Relaxed surfaces of RuIrTi2 (P4/mmm)

Miller indices refer to the conventional cell with roughly a = 4.4 Å, c = 3.1 Å. A slab's termination, or an adsorbate's site, needn't be the most stable one. Unless it was free, the lattice is the bulk crystal's, which may come from another functional.

A (111) slab (7 Ir, 7 Ru and 14 Ti atoms), relaxed in r2SCAN:
28
Lattice="5.3402 0 0 1.898 4.9915 0 0 0 27.8728" pbc="T T F"
Ti 4.15 1.033 7.276
Ti 2.44 3.512 7.276
Ir 1.501 1.035 7.525
Ru 5.069 3.495 7.566
Ti 5.958 2.272 9.505
Ti 4.241 4.761 9.505
Ru 3.288 2.267 9.595
Ir 6.914 4.768 9.563
Ti 4.14 1.012 11.74
Ti 2.417 3.51 11.74
Ru 1.466 1.011 11.773
Ir 5.091 3.511 11.761
Ir 3.265 2.252 13.936
Ti 5.935 2.252 13.936
Ti 4.214 4.748 13.936
Ru 6.884 4.748 13.936
Ir 1.439 0.993 16.111
Ti 4.114 0.994 16.133
Ti 2.391 3.492 16.133
Ru 5.064 3.493 16.1
Ru 3.243 2.236 18.278
Ir 6.855 4.727 18.31
Ti 5.913 2.232 18.368
Ti 4.188 4.734 18.368
Ru 1.462 1.008 20.307
Ir 5.029 3.468 20.348
Ti 4.09 0.992 20.597
Ti 2.381 3.471 20.597

A (101) slab (6 Ir, 6 Ru and 12 Ti atoms), relaxed in r2SCAN with the first 8 atoms held:
24
Lattice="4.2874 0 0 0 5.3402 0 0 0 28.758" pbc="T T F"
Ir 2.144 2.075 12.462
Ti 2.144 4.745 12.462
Ru 0 0.354 13.74
Ti 0 3.024 13.74
Ti 2.144 1.303 15.018
Ir 2.144 3.973 15.018
Ru 0 2.252 16.296
Ti 0 4.922 16.296
Ti 2.144 1.052 7.419
Ir 2.144 3.669 7.579
Ti 0 4.606 8.486
Ru 0 1.838 8.701
Ti 2.144 2.947 9.855
Ir 2.144 0.267 9.955
Ti 0 1.171 11.151
Ru 0 3.85 11.209
Ir 2.144 0.479 17.57
Ti 2.144 3.149 17.587
Ru 0 4.045 18.786
Ti 0 1.367 18.894
Ir 2.144 2.44 20.079
Ti 2.144 5.014 20.227
Ru 0 0.434 21.097
Ti 0 3.249 21.297
